Relaxed point defects in HgZn7Mg24O32 (P4/mmm)

Each is one defect in a periodic cell, named by the atoms that it adds and removes. Nearby atoms may have rearranged, and its site needn't be the most stable one. Unless it was free, the lattice is the bulk crystal's, which may come from another functional.

One O vacancy (Hg2Mg48O63Zn14, charge +2), loosely relaxed in r2SCAN:
127
Lattice="0 0 8.5034 12.0286 0 0 0 12.0286 0" pbc="T T T"
O 4.517 1.505 0.006
O 7.513 1.505 0.006
O 1.591 1.592 0.038
O 10.441 1.589 0.04
O 1.504 4.519 0.006
O 10.524 4.516 0.006
O 1.505 7.514 0.006
O 10.524 7.51 0.006
O 1.589 10.44 0.039
O 10.438 10.438 0.039
O 4.515 10.525 0.005
O 7.511 10.525 0.006
Hg 0 0.001 0.254
O 2.945 0.005 2.124
O 6.015 0 2.124
Mg 4.558 1.531 2.125
Mg 7.477 1.528 2.126
Mg 1.688 1.693 2.125
Mg 10.335 1.689 2.126
O 12.025 2.945 2.124
O 6.019 3.02 2.126
O 3.072 3.071 2.126
O 8.958 3.071 2.125
Mg 4.535 4.531 2.125
Mg 7.498 4.534 2.125
Mg 1.528 4.552 2.125
Mg 10.497 4.556 2.125
O 0 6.014 2.124
O 3.02 6.011 2.124
O 6.014 6.015 2.124
O 9.009 6.018 2.124
Mg 1.53 7.473 2.125
Mg 4.53 7.496 2.125
Mg 7.495 7.498 2.125
Mg 10.501 7.476 2.125
O 3.07 8.959 2.125
O 6.01 9.009 2.126
O 8.958 8.957 2.124
O 0.004 9.084 2.127
Mg 1.691 10.343 2.125
Mg 10.34 10.336 2.125
Mg 4.552 10.502 2.125
Mg 7.472 10.497 2.125
O 9.083 12.024 2.122
Hg 12.027 0.001 3.996
O 4.517 1.506 4.244
O 7.514 1.505 4.245
O 1.592 1.591 4.211
O 10.441 1.587 4.211
O 1.504 4.518 4.244
O 10.524 4.516 4.244
O 1.505 7.514 4.244
O 10.524 7.511 4.244
O 1.588 10.44 4.21
O 10.437 10.439 4.212
O 4.515 10.523 4.244
O 7.511 10.525 4.244
Mg 3.065 0.001 4.253
Zn 6.014 0.001 4.262
Mg 8.964 -0.001 4.252
Mg 6.015 3.013 4.255
Mg 0.001 3.065 4.254
Zn 3.065 3.066 4.278
Zn 8.965 3.064 4.278
O 4.522 4.523 4.26
O 7.508 4.521 4.26
Zn 0 6.015 4.262
Mg 3.012 6.015 4.254
Zn 6.014 6.015 4.261
Mg 9.016 6.014 4.254
O 4.522 7.507 4.26
O 7.508 7.508 4.26
Zn 3.064 8.964 4.278
Mg 6.014 9.016 4.256
Zn 8.964 8.964 4.278
Mg 12.027 8.965 4.256
O 0 0 6.377
O 6.014 0.001 6.376
O 9.035 0.002 6.374
Mg 1.518 1.517 6.377
Mg 4.521 1.509 6.376
Mg 7.506 1.511 6.378
Mg 10.514 1.517 6.377
O 0.002 2.996 6.376
O 3.01 3.01 6.377
O 6.013 3.008 6.378
O 9.02 3.009 6.377
Mg 1.512 4.524 6.376
Mg 4.523 4.525 6.377
Mg 7.504 4.522 6.377
Mg 10.519 4.522 6.377
O 0 6.014 6.376
O 3.009 6.017 6.376
O 6.015 6.015 6.376
O 9.019 6.012 6.375
Mg 1.51 7.507 6.376
Mg 4.525 7.507 6.377
Mg 7.506 7.505 6.377
Mg 10.517 7.505 6.377
O 3.009 9.021 6.377
O 6.015 9.021 6.378
O 9.019 9.019 6.377
O 12.027 9.034 6.379
Mg 1.514 10.512 6.377
Mg 4.523 10.519 6.376
Mg 7.506 10.52 6.377
Mg 10.511 10.512 6.376
O 2.993 12.027 6.375
Mg 3.064 0.001 8.497
Zn 6.014 0 8.489
Mg 8.964 0 8.497
Mg 6.015 3.013 8.5
Mg 0.001 3.065 8.499
Zn 3.065 3.066 8.475
Zn 8.964 3.065 8.476
O 4.522 4.522 8.494
O 7.507 4.522 8.493
Zn 0 6.015 8.489
Mg 3.013 6.015 8.498
Zn 6.014 6.015 8.49
Mg 9.016 6.014 8.498
O 4.522 7.508 8.493
O 7.506 7.507 8.494
Zn 3.065 8.965 8.476
Mg 6.014 9.017 8.499
Zn 8.964 8.964 8.475
Mg 12.027 8.964 8.501

One Hg vacancy (HgMg48O64Zn14, charge -2), loosely relaxed in r2SCAN:
127
Lattice="0 0 8.5034 12.0286 0 0 0 12.0286 0" pbc="T T T"
O 4.534 1.499 0
Mg 6.015 2.994 -0.001
O 10.527 4.535 0
Mg 2.997 6.014 -0.001
Mg 9.031 6.015 0
O 10.528 7.492 0
Mg 6.013 9.036 0
Mg 0 9.101 0
O 10.422 10.42 -0.001
O 4.532 10.53 0
Mg 1.488 1.489 2.049
Mg 10.54 1.489 2.049
Mg 1.489 10.539 2.049
O 0.001 0 2.072
O 3.011 0 2.126
O 6.014 0 2.125
O 9.018 0 2.127
Mg 4.506 1.504 2.12
Mg 7.523 1.502 2.117
O 0 3.012 2.126
O 3.038 3.037 2.122
O 6.015 3.016 2.126
O 8.99 3.037 2.122
Mg 1.504 4.505 2.118
Mg 4.51 4.509 2.119
Mg 7.519 4.511 2.118
Mg 10.525 4.505 2.119
O 0 6.013 2.124
O 3.017 6.015 2.125
O 6.014 6.014 2.125
O 9.013 6.014 2.126
Mg 1.502 7.522 2.117
Mg 4.511 7.518 2.119
Mg 7.519 7.517 2.117
Mg 10.526 7.522 2.119
O 0 9.017 2.128
O 3.038 8.99 2.122
O 6.015 9.011 2.126
O 8.991 8.991 2.122
Mg 4.507 10.524 2.119
Mg 7.522 10.526 2.118
Mg 10.54 10.54 2.051
Mg 3.024 -0.001 4.249
Zn 6.014 -0.001 4.249
Mg 9.005 -0.001 4.249
O 7.489 1.501 4.25
Mg 0 3.022 4.248
Zn 3.04 3.04 4.249
Zn 8.99 3.038 4.249
O 7.508 4.522 4.25
Zn 0 6.013 4.249
Zn 6.015 6.014 4.249
O 1.5 7.489 4.25
O 7.506 7.504 4.249
Mg 0.001 9.005 4.25
Zn 3.039 8.989 4.249
Zn 8.989 8.988 4.249
O 1.643 10.385 4.25
Hg 0.001 12.027 4.248
O 4.54 1.501 4.252
O 1.644 1.643 4.252
O 10.386 1.642 4.252
Mg 6.014 2.994 4.251
O 1.501 4.538 4.251
O 4.523 4.523 4.251
O 10.528 4.538 4.252
Mg 2.991 6.014 4.251
Mg 9.037 6.015 4.251
O 4.523 7.505 4.25
O 10.529 7.489 4.252
Mg 6.015 9.035 4.251
O 10.385 10.385 4.252
O 4.54 10.526 4.252
O 7.49 10.526 4.251
O 3.013 0.001 6.372
O 6.014 0.001 6.375
O 9.016 0 6.372
Mg 4.506 1.505 6.385
Mg 7.523 1.504 6.383
O 0 3.01 6.372
O 3.036 3.038 6.377
O 6.015 3.016 6.376
O 8.992 3.037 6.377
Mg 1.502 4.507 6.383
Mg 4.511 4.509 6.383
Mg 7.518 4.508 6.382
Mg 10.526 4.506 6.385
O 3.017 6.012 6.376
O 6.015 6.013 6.373
O 9.012 6.012 6.377
O 12.027 6.016 6.375
Mg 1.505 7.521 6.382
Mg 4.51 7.517 6.382
Mg 7.52 7.517 6.381
Mg 10.523 7.523 6.384
O 0.001 9.017 6.374
O 3.039 8.99 6.377
O 6.014 9.01 6.377
O 8.989 8.992 6.376
Mg 1.492 10.539 6.45
Mg 4.507 10.525 6.385
Mg 7.521 10.525 6.384
O 0 12.026 6.426
Mg 1.489 1.488 6.451
Mg 10.54 1.487 6.451
Mg 10.538 10.538 6.452
Mg 2.924 0 8.501
Mg 9.104 -0.001 8.502
O 7.495 1.499 8.501
O 1.607 1.608 8.501
O 10.422 1.606 8.502
Mg -0.001 2.926 8.501
Zn 3.018 3.017 8.501
Zn 9.011 3.017 8.501
O 1.501 4.534 8.502
O 4.524 4.522 8.503
O 7.505 4.522 8.501
Zn 0 6.014 8.501
Zn 6.015 6.013 8.501
O 1.501 7.493 8.501
O 4.526 7.504 8.502
O 7.502 7.506 8.5
Zn 3.019 9.009 8.501
Zn 9.011 9.009 8.5
O 1.608 10.419 8.501
O 7.496 10.528 8.502
Zn 6.014 12.027 8.501

One interstitial O atom (Hg2Mg48O65Zn14, charge -2), loosely relaxed in r2SCAN:
129
Lattice="0 0 8.5034 12.0286 0 0 0 12.0286 0" pbc="T T T"
Zn 5.996 0.002 0.033
Mg 8.973 0.001 0.015
O 4.543 1.526 0.008
O 7.504 4.538 0
O 7.502 7.491 0
O 4.539 10.509 0.009
Mg 2.986 0.005 0.14
Hg 0.026 12.026 0.063
O 1.546 12.023 1.441
O 6.114 0.002 2.125
Mg 7.49 1.503 2.123
Mg 10.36 1.625 2.12
Mg 1.619 1.705 2.13
O 6.033 3.038 2.128
O 12.023 3.038 2.119
O 3.075 3.091 2.134
O 8.963 3.073 2.114
Mg 1.509 4.55 2.114
Mg 4.53 4.532 2.126
Mg 7.512 4.524 2.119
Mg 10.52 4.535 2.12
O 3.027 6.013 2.127
O 6.024 6.015 2.109
O 9.009 6.014 2.12
O 12.018 6.012 2.12
Mg 1.509 7.472 2.113
Mg 4.527 7.499 2.125
Mg 7.51 7.506 2.118
Mg 10.519 7.493 2.12
O 3.072 8.939 2.132
O 6.028 8.994 2.127
O 8.962 8.956 2.112
O 12.02 8.986 2.118
Mg 1.607 10.313 2.128
Mg 10.359 10.407 2.12
Mg 7.486 10.525 2.123
O 8.812 12.027 2.1
O 11.266 0.001 2.235
Mg 4.619 1.531 2.167
Mg 4.612 10.508 2.166
O 3.537 0.011 2.408
Hg 0.079 0 4.094
Zn 6.014 0.003 4.244
Mg 9.011 0.001 4.209
Mg 12.009 3.05 4.245
O 1.509 4.549 4.236
O 4.554 4.554 4.241
O 10.513 4.556 4.235
Zn 0.007 6.014 4.244
Zn 6.026 6.016 4.241
Mg 9.03 6.015 4.247
O 1.507 7.479 4.236
O 4.553 7.477 4.24
O 7.509 7.492 4.25
O 10.511 7.472 4.235
Mg 12.006 8.977 4.244
Mg 3.132 0.002 4.276
O 7.492 1.524 4.267
O 4.617 1.57 4.347
O 1.658 1.684 4.26
O 10.357 1.688 4.286
Mg 6.037 3.019 4.28
Zn 3.104 3.057 4.26
Zn 8.96 3.062 4.277
O 7.511 4.538 4.25
Mg 3.004 6.014 4.252
Zn 3.103 8.972 4.258
Mg 6.034 9.014 4.278
Zn 8.957 8.968 4.276
O 1.656 10.343 4.258
O 10.355 10.342 4.285
O 4.614 10.465 4.344
O 7.489 10.508 4.267
O 12.008 0.001 6.305
O 3.08 3.092 6.324
O 11.996 3.055 6.325
O 12.019 6.014 6.35
O 3.079 8.939 6.321
O 11.991 8.972 6.322
O 3.012 0.001 6.387
O 6.02 0.002 6.404
O 9.007 0.001 6.373
Mg 4.525 1.515 6.409
Mg 7.507 1.502 6.376
Mg 10.48 1.543 6.353
Mg 1.551 1.571 6.356
O 6.033 3.047 6.396
O 8.972 3.066 6.384
Mg 1.512 4.518 6.37
Mg 4.531 4.53 6.364
Mg 7.511 4.524 6.384
Mg 10.515 4.523 6.363
O 3.026 6.016 6.369
O 6.023 6.016 6.375
O 9.008 6.014 6.377
Mg 1.51 7.511 6.37
Mg 4.531 7.502 6.364
Mg 7.51 7.507 6.383
Mg 10.513 7.504 6.362
O 6.031 8.986 6.395
O 8.97 8.965 6.382
Mg 1.548 10.457 6.354
Mg 4.523 10.518 6.408
Mg 7.505 10.53 6.375
Mg 10.477 10.486 6.353
O 1.606 1.885 8.31
O 1.598 10.135 8.304
O 7.48 1.527 8.484
O 10.368 1.653 8.456
Mg 6.021 3.006 8.495
Zn 3.079 3.089 8.468
Zn 8.962 3.054 8.475
Mg 12.027 3.057 8.462
O 4.531 4.538 8.5
O 10.518 4.546 8.498
O 1.496 4.597 8.501
Mg 2.995 6.015 8.496
Zn 6.021 6.016 8.492
Mg 9.028 6.014 8.502
Zn 12.027 6.012 8.472
O 1.493 7.428 8.501
O 4.529 7.494 8.499
O 10.515 7.481 8.498
Zn 3.079 8.943 8.466
Mg 6.018 9.026 8.495
Zn 8.959 8.975 8.473
Mg 12.021 8.967 8.459
O 10.365 10.376 8.455
O 7.477 10.505 8.483

One interstitial O atom (Hg2Mg48O65Zn14, charge -1, atomic moments summing to 0.9 μB), loosely relaxed in r2SCAN:
129
Lattice="0 0 8.5034 12.0286 0 0 0 12.0286 0" pbc="T T T"
Zn 6.006 0.001 0.031
Mg 8.987 0 0.004
O 4.529 1.524 0.005
O 4.528 10.507 0.005
Hg 0.081 0 0.072
Mg 3.024 0.002 0.097
O 1.755 -0.001 1.664
O 6.105 0.001 2.131
O 8.868 0.001 2.118
O 11.409 0.001 2.121
Mg 7.502 1.503 2.125
Mg 4.623 1.575 2.144
Mg 10.366 1.598 2.11
Mg 1.553 1.791 2.136
O 6.031 3.036 2.125
O 3.064 3.088 2.124
O 8.969 3.062 2.116
O 12.01 3.051 2.125
Mg 4.528 4.538 2.12
Mg 7.51 4.522 2.119
Mg 10.511 4.535 2.116
Mg 1.505 4.574 2.112
O 3.021 6.016 2.119
O 6.02 6.015 2.11
O 9.008 6.014 2.115
O 12.016 6.014 2.114
Mg 1.504 7.455 2.113
Mg 4.529 7.493 2.12
Mg 7.51 7.507 2.118
Mg 10.51 7.493 2.116
O 3.063 8.942 2.124
O 6.032 8.994 2.125
O 8.969 8.968 2.115
O 12.008 8.978 2.126
Mg 1.551 10.238 2.137
Mg 10.366 10.432 2.11
Mg 4.623 10.455 2.144
Mg 7.502 10.527 2.124
O 3.576 0.001 2.358
Hg 0.072 0.001 4.102
Zn 6.017 0.001 4.247
Mg 8.988 0 4.232
O 1.649 1.68 4.246
O 1.506 4.546 4.234
O 4.542 4.544 4.243
O 7.509 4.533 4.249
O 10.508 4.551 4.236
Mg 3.007 6.015 4.248
Zn 6.025 6.015 4.243
Mg 9.02 6.015 4.243
Zn 12.023 6.015 4.243
O 1.506 7.483 4.234
O 4.541 7.486 4.243
O 7.508 7.497 4.249
O 10.508 7.479 4.236
O 1.649 10.35 4.246
Mg 3.114 0.001 4.268
O 7.491 1.52 4.267
O 4.596 1.559 4.319
O 10.378 1.653 4.267
Mg 6.037 3.021 4.278
Zn 3.096 3.065 4.27
Zn 8.967 3.051 4.269
Mg 11.996 3.066 4.26
Zn 3.096 8.966 4.27
Mg 6.036 9.009 4.278
Zn 8.966 8.979 4.268
Mg 11.996 8.964 4.26
O 10.378 10.376 4.266
O 4.595 10.471 4.319
O 7.491 10.51 4.266
O 12.024 0 6.335
O 12 3.043 6.338
O 3.058 3.074 6.35
O 3.058 8.956 6.35
O 12.001 8.986 6.339
O 3.004 0.001 6.385
O 6.015 0.001 6.4
O 9.01 -0.001 6.37
Mg 4.525 1.513 6.398
Mg 7.507 1.504 6.379
Mg 10.479 1.537 6.363
Mg 1.545 1.571 6.354
O 6.025 3.037 6.392
O 8.977 3.056 6.374
Mg 1.504 4.522 6.366
Mg 4.527 4.529 6.37
Mg 7.509 4.525 6.378
Mg 10.508 4.525 6.36
O 3.015 6.014 6.364
O 6.018 6.015 6.371
O 9.009 6.015 6.369
O 12.019 6.015 6.35
Mg 1.504 7.507 6.366
Mg 4.526 7.5 6.37
Mg 7.508 7.506 6.378
Mg 10.508 7.504 6.36
O 6.022 8.993 6.391
O 8.977 8.973 6.373
Mg 1.545 10.459 6.354
Mg 4.524 10.518 6.398
Mg 7.506 10.525 6.378
Mg 10.48 10.491 6.362
O 1.566 1.81 8.363
O 1.565 10.218 8.363
O 7.48 1.521 8.489
O 10.379 1.646 8.463
Mg 6.021 3.014 8.49
Zn 3.057 3.078 8.469
Zn 8.964 3.05 8.474
Mg 12 3.068 8.461
O 4.524 4.534 8.497
O 7.504 4.534 8.499
O 10.512 4.547 8.491
O 1.495 4.577 8.496
Mg 3 6.015 8.486
Zn 6.019 6.015 8.487
Mg 9.019 6.015 8.493
Zn 12.019 6.015 8.469
O 1.494 7.452 8.497
O 4.524 7.496 8.497
O 7.504 7.496 8.499
O 10.512 7.482 8.492
Zn 3.058 8.953 8.469
Mg 6.02 9.015 8.49
Zn 8.963 8.979 8.473
Mg 11.999 8.96 8.462
O 10.378 10.383 8.462
O 7.48 10.509 8.489

One interstitial Mg atom (Hg2Mg49O64Zn14, charge +2), loosely relaxed in r2SCAN:
129
Lattice="0 0 8.5034 12.0286 0 0 0 12.0286 0" pbc="T T T"
Hg 0.104 0.072 0.015
O 4.696 1.329 0.019
O 7.57 1.48 0.017
Zn 8.984 3.058 0.022
Mg 11.941 3.111 0.045
O 7.47 4.509 0.018
O 10.474 4.568 0.002
Zn 6.034 6.007 0.025
Mg 8.988 6.034 0.012
Zn 11.934 6.118 0.01
O 4.519 7.435 0.004
O 1.492 7.54 0.005
O 7.503 7.498 0.012
O 10.496 7.54 0.011
Mg 0.001 9.033 0.012
Zn 3.078 8.951 0.032
Mg 6.038 8.981 0.008
Zn 8.985 8.992 0.021
O 1.685 10.398 0.014
O 4.577 10.441 0.017
O 10.43 10.428 0.012
O 7.534 10.499 0.013
Mg 3.15 11.894 -0.001
Zn 6.115 11.939 0.02
Mg 9.042 12.026 0.008
Mg 2.97 6.093 0.064
O 1.334 4.706 0.156
Mg 3.519 2.624 0.543
O 0.079 0.048 2.109
O 3.069 0.014 2.12
O 9.08 0.006 2.139
Mg 7.576 1.478 2.141
Mg 10.482 1.576 2.135
O 5.995 2.958 2.118
O 8.997 3.045 2.144
O 12.021 3.017 2.132
Mg 7.513 4.508 2.141
Mg 10.484 4.556 2.132
O 3.016 6.021 2.142
O 6.001 5.975 2.114
O 8.994 6.024 2.134
O 11.982 6.07 2.124
Mg 1.497 7.535 2.134
Mg 4.533 7.491 2.147
Mg 7.508 7.502 2.134
Mg 10.481 7.552 2.122
O 6.027 8.969 2.138
O 8.994 8.998 2.142
O 0.011 9.057 2.138
Mg 4.574 10.445 2.145
Mg 1.598 10.466 2.139
Mg 7.547 10.482 2.145
Mg 10.483 10.479 2.122
Mg 1.555 1.564 2.208
Mg 4.536 4.54 2.198
Mg 1.472 4.565 2.167
O 3.057 8.972 2.155
O 6.104 11.947 2.165
Mg 4.714 1.309 2.317
O 3.046 3.04 2.269
Zn 11.915 6.13 4.136
Zn 3.089 3.035 4.245
Mg 12.01 3.048 4.224
O 1.474 4.561 4.161
Mg 3.015 6.022 4.233
O 10.48 7.546 4.247
O 4.611 1.422 4.289
O 7.538 1.487 4.259
O 1.64 1.612 4.273
O 10.44 1.663 4.274
Mg 6.06 2.971 4.274
Zn 8.986 3.055 4.267
O 4.556 4.52 4.27
O 7.502 4.507 4.26
O 10.53 4.568 4.266
Zn 6.036 6.002 4.275
Mg 8.993 6.026 4.253
O 1.482 7.489 4.274
O 4.52 7.462 4.282
O 7.488 7.48 4.263
Zn 3.069 8.954 4.277
Mg 6.033 8.986 4.264
Zn 8.972 8.981 4.265
Mg 12.026 9.011 4.257
O 1.67 10.401 4.261
O 10.413 10.411 4.264
O 4.563 10.481 4.262
O 7.538 10.488 4.268
Zn 6.1 11.95 4.295
Mg 3.089 11.98 4.278
Mg 9.015 12.024 4.262
Hg 12.024 11.999 4.268
Mg 1.162 4.856 5.993
O 3.233 2.864 6.227
Mg 1.617 1.491 6.328
Mg 4.606 4.471 6.34
O 9.072 0.006 6.383
O 0.062 0.096 6.423
Mg 4.642 1.399 6.368
Mg 7.569 1.484 6.385
Mg 10.491 1.585 6.388
O 6.074 2.975 6.398
O 0.095 3.137 6.387
O 9.016 3.053 6.39
Mg 7.518 4.511 6.387
Mg 10.436 4.576 6.389
O 2.904 5.9 6.399
O 5.984 5.975 6.432
O 8.973 6.025 6.383
O 11.898 6.158 6.365
Mg 4.528 7.485 6.392
Mg 7.503 7.499 6.392
Mg 1.476 7.583 6.398
Mg 10.463 7.565 6.379
O 3.05 8.95 6.398
O 6.029 8.974 6.386
O 8.993 8.997 6.392
O 0.009 9.083 6.382
Mg 1.596 10.463 6.389
Mg 4.571 10.452 6.384
Mg 7.544 10.486 6.39
Mg 10.479 10.484 6.407
O 3.057 11.976 6.404
O 6.082 11.969 6.385
Zn 2.362 3.728 7.553
O 10.438 1.674 8.5
O 1.812 1.879 8.471
Mg 6.141 2.938 8.493
O 4.334 4.336 8.493

One interstitial Hg atom (Hg3Mg48O64Zn14, charge +2), loosely relaxed in r2SCAN:
129
Lattice="0 0 8.5034 12.0286 0 0 0 12.0286 0" pbc="T T T"
Hg 0.029 0 0.009
O 7.528 1.615 0.031
O 1.6 1.677 0.015
O 10.414 1.676 0.025
Mg 5.988 3.091 0.004
Zn 8.994 3.115 0.025
Mg 12.013 3.074 0.012
Zn 2.971 3.164 0.012
O 7.491 4.54 0.006
O 10.514 4.543 0.013
O 1.47 4.552 0.012
O 4.501 4.564 0.008
Mg 2.982 6.013 0.004
Zn 5.989 6.013 0.016
Mg 9.014 6.015 0.014
Zn 12.002 6.015 0.02
O 1.471 7.478 0.012
O 4.5 7.459 0.009
O 7.491 7.489 0.006
O 10.514 7.487 0.013
Zn 2.972 8.865 0.012
Mg 5.986 8.934 0.003
Zn 8.993 8.915 0.024
Mg 12.011 8.956 0.014
O 1.599 10.352 0.015
O 7.525 10.416 0.028
O 10.412 10.355 0.024
Mg 9.339 0.002 0.183
Hg 5.371 12.023 0.485
O 0.024 0.001 2.134
O 3.05 -0.001 2.098
Mg 1.526 1.598 2.149
O 5.977 3.024 2.135
O 12.01 3.018 2.149
O 8.985 3.055 2.137
Mg 1.478 4.547 2.149
Mg 7.495 4.545 2.13
Mg 10.511 4.548 2.132
Mg 4.484 4.564 2.129
O 2.981 6.015 2.134
O 5.998 6.014 2.14
O 9.002 6.015 2.133
O 12.007 6.015 2.138
Mg 1.476 7.482 2.149
Mg 4.485 7.464 2.129
Mg 7.494 7.484 2.13
Mg 10.511 7.483 2.132
O 5.977 9.007 2.134
O 8.984 8.975 2.135
Mg 1.526 10.431 2.149
O 9.085 0.001 2.151
Mg 7.531 1.563 2.175
Mg 10.494 1.608 2.19
O 2.987 3.082 2.163
O 2.986 8.944 2.163
O 12.008 9.012 2.151
Mg 10.492 10.422 2.189
Mg 7.531 10.468 2.175
Mg 4.409 1.686 2.285
Mg 4.405 10.34 2.287
O 6.212 0.003 2.388
Mg 8.97 0.001 4.246
Mg 5.979 3.066 4.237
Zn 9.004 3.125 4.217
Zn 9.002 8.906 4.215
Mg 5.979 8.962 4.236
Mg 3.017 0 4.284
Zn 5.985 0 4.318
Hg 12.014 0.001 4.266
O 4.497 1.529 4.287
O 7.507 1.55 4.254
O 1.624 1.638 4.256
O 10.367 1.643 4.291
Zn 2.994 3.116 4.291
Mg 12.018 3.076 4.265
O 4.499 4.536 4.251
O 7.493 4.535 4.255
O 10.516 4.545 4.255
O 1.469 4.552 4.264
Mg 2.981 6.014 4.258
Zn 5.985 6.014 4.254
Mg 9.014 6.015 4.25
Zn 12.004 6.015 4.266
O 1.468 7.477 4.264
O 4.498 7.493 4.251
O 7.492 7.494 4.255
O 10.514 7.485 4.255
Zn 2.993 8.912 4.292
Mg 12.017 8.953 4.267
O 1.623 10.391 4.256
O 10.366 10.387 4.291
O 4.496 10.499 4.286
O 7.506 10.48 4.253
Mg 7.563 1.854 6.175
Mg 7.558 10.174 6.174
O 5.887 12.025 6.306
O 2.94 0 6.406
O 8.941 0.001 6.439
O 11.917 0.001 6.397
Mg 1.535 1.609 6.371
Mg 4.462 1.583 6.359
Mg 10.483 1.609 6.389
O 12.018 3.021 6.38
O 2.997 3.081 6.368
O 6.011 3.065 6.36
O 9.022 3.109 6.387
Mg 4.494 4.547 6.382
Mg 1.482 4.553 6.381
Mg 7.501 4.593 6.384
Mg 10.512 4.552 6.385
O 2.991 6.013 6.38
O 5.997 6.015 6.379
O 9.002 6.015 6.384
O 12.004 6.014 6.396
Mg 7.501 7.437 6.384
Mg 1.482 7.475 6.38
Mg 4.492 7.481 6.382
Mg 10.512 7.477 6.384
O 2.995 8.947 6.367
O 9.022 8.923 6.385
O 6.009 8.961 6.359
O 12.018 9.007 6.383
Mg 1.534 10.42 6.372
Mg 4.46 10.444 6.357
Mg 10.484 10.42 6.388
Zn 7.285 0.005 7.568
O 4.403 1.774 8.413
O 4.404 10.252 8.409
Mg 2.804 0.002 8.464

One interstitial Hg atom (Hg3Mg48O64Zn14, charge +1, atomic moments summing to 0.9 μB), loosely relaxed in r2SCAN:
129
Lattice="0 0 8.5034 12.0286 0 0 0 12.0286 0" pbc="T T T"
Hg 0.039 0.001 0.009
O 1.584 1.676 0.013
O 7.585 1.661 0.004
O 10.429 1.675 0.023
Mg 5.982 3.076 0.005
Zn 9.003 3.118 0.023
Mg 12.011 3.069 0.012
Zn 2.953 3.178 0.009
O 10.514 4.546 0.013
O 1.466 4.558 0.013
O 4.503 4.584 0.009
O 7.49 4.55 0.005
Mg 2.986 6.014 0.006
Zn 5.989 6.014 0.017
Mg 9.01 6.015 0.013
Zn 11.998 6.015 0.019
O 4.502 7.444 0.009
O 1.465 7.47 0.013
O 7.49 7.479 0.005
O 10.513 7.483 0.013
Zn 2.952 8.85 0.009
Zn 9.002 8.912 0.022
Mg 5.981 8.952 0.004
Mg 12.01 8.96 0.013
O 1.584 10.353 0.012
O 7.584 10.368 0.002
O 10.428 10.355 0.022
Mg 9.337 0.001 0.172
Hg 5.37 -0.001 0.486
O 0.013 0.001 2.14
O 3.012 0 2.117
O 9.093 0.001 2.149
Mg 1.531 1.595 2.149
O 5.982 3.035 2.139
O 12.01 3.021 2.149
O 8.99 3.063 2.138
Mg 7.49 4.541 2.128
Mg 10.51 4.545 2.134
Mg 4.488 4.559 2.128
O 2.981 6.015 2.137
O 5.999 6.014 2.146
O 9.001 6.014 2.131
O 12.006 6.014 2.134
Mg 4.488 7.469 2.128
Mg 7.49 7.488 2.128
Mg 10.509 7.483 2.134
O 5.982 8.994 2.139
O 8.99 8.966 2.138
Mg 1.53 10.434 2.149
Mg 7.522 1.552 2.162
Mg 10.489 1.607 2.187
O 2.985 3.089 2.173
Mg 1.479 4.546 2.154
Mg 1.478 7.483 2.154
O 2.984 8.939 2.173
O 12.009 9.008 2.151
Mg 10.488 10.422 2.187
Mg 7.522 10.478 2.161
Mg 4.419 1.673 2.259
Mg 4.418 10.355 2.259
O 6.23 0.002 2.467
Mg 8.96 0 4.249
Mg 5.982 3.059 4.238
Zn 8.998 3.119 4.217
Mg 9.011 6.015 4.249
Zn 8.997 8.91 4.216
Mg 5.982 8.969 4.238
Mg 3.023 0.001 4.281
Zn 5.984 0 4.329
Hg 12.019 0.001 4.265
O 4.483 1.549 4.283
O 1.615 1.646 4.258
O 7.533 1.58 4.259
O 10.373 1.648 4.289
Zn 3.001 3.111 4.289
Mg 12.018 3.074 4.266
O 4.501 4.543 4.253
O 7.495 4.543 4.254
O 10.515 4.549 4.254
O 1.464 4.56 4.263
Mg 2.983 6.014 4.26
Zn 5.987 6.015 4.255
Zn 12.001 6.015 4.263
O 1.463 7.469 4.263
O 4.5 7.486 4.252
O 7.494 7.486 4.254
O 10.514 7.48 4.254
Zn 3 8.918 4.289
Mg 12.017 8.955 4.267
O 1.615 10.383 4.257
O 7.532 10.448 4.258
O 10.373 10.382 4.289
O 4.482 10.48 4.283
Mg 7.563 1.84 6.193
Mg 7.56 10.189 6.193
O 5.916 12.027 6.259
O 2.933 0 6.4
O 11.922 0 6.391
Mg 1.54 1.61 6.37
Mg 4.464 1.577 6.374
Mg 10.48 1.607 6.387
O 12.016 3.023 6.381
O 2.987 3.096 6.353
O 6.012 3.073 6.358
O 9.026 3.116 6.378
Mg 4.493 4.546 6.385
Mg 10.514 4.549 6.381
Mg 1.479 4.55 6.375
Mg 7.5 4.59 6.384
O 2.985 6.014 6.382
O 5.999 6.014 6.375
O 9.006 6.015 6.383
O 12.002 6.015 6.397
Mg 7.499 7.44 6.384
Mg 1.479 7.478 6.375
Mg 4.493 7.482 6.385
Mg 10.513 7.481 6.381
O 2.987 8.933 6.353
O 9.025 8.914 6.377
O 6.01 8.955 6.357
O 12.016 9.006 6.382
Mg 1.539 10.42 6.37
Mg 10.479 10.423 6.387
Mg 4.464 10.452 6.374
O 8.943 0.001 6.451
Zn 7.246 0.001 7.619
O 4.349 1.846 8.41
O 4.347 10.182 8.409
Mg 2.84 0 8.468
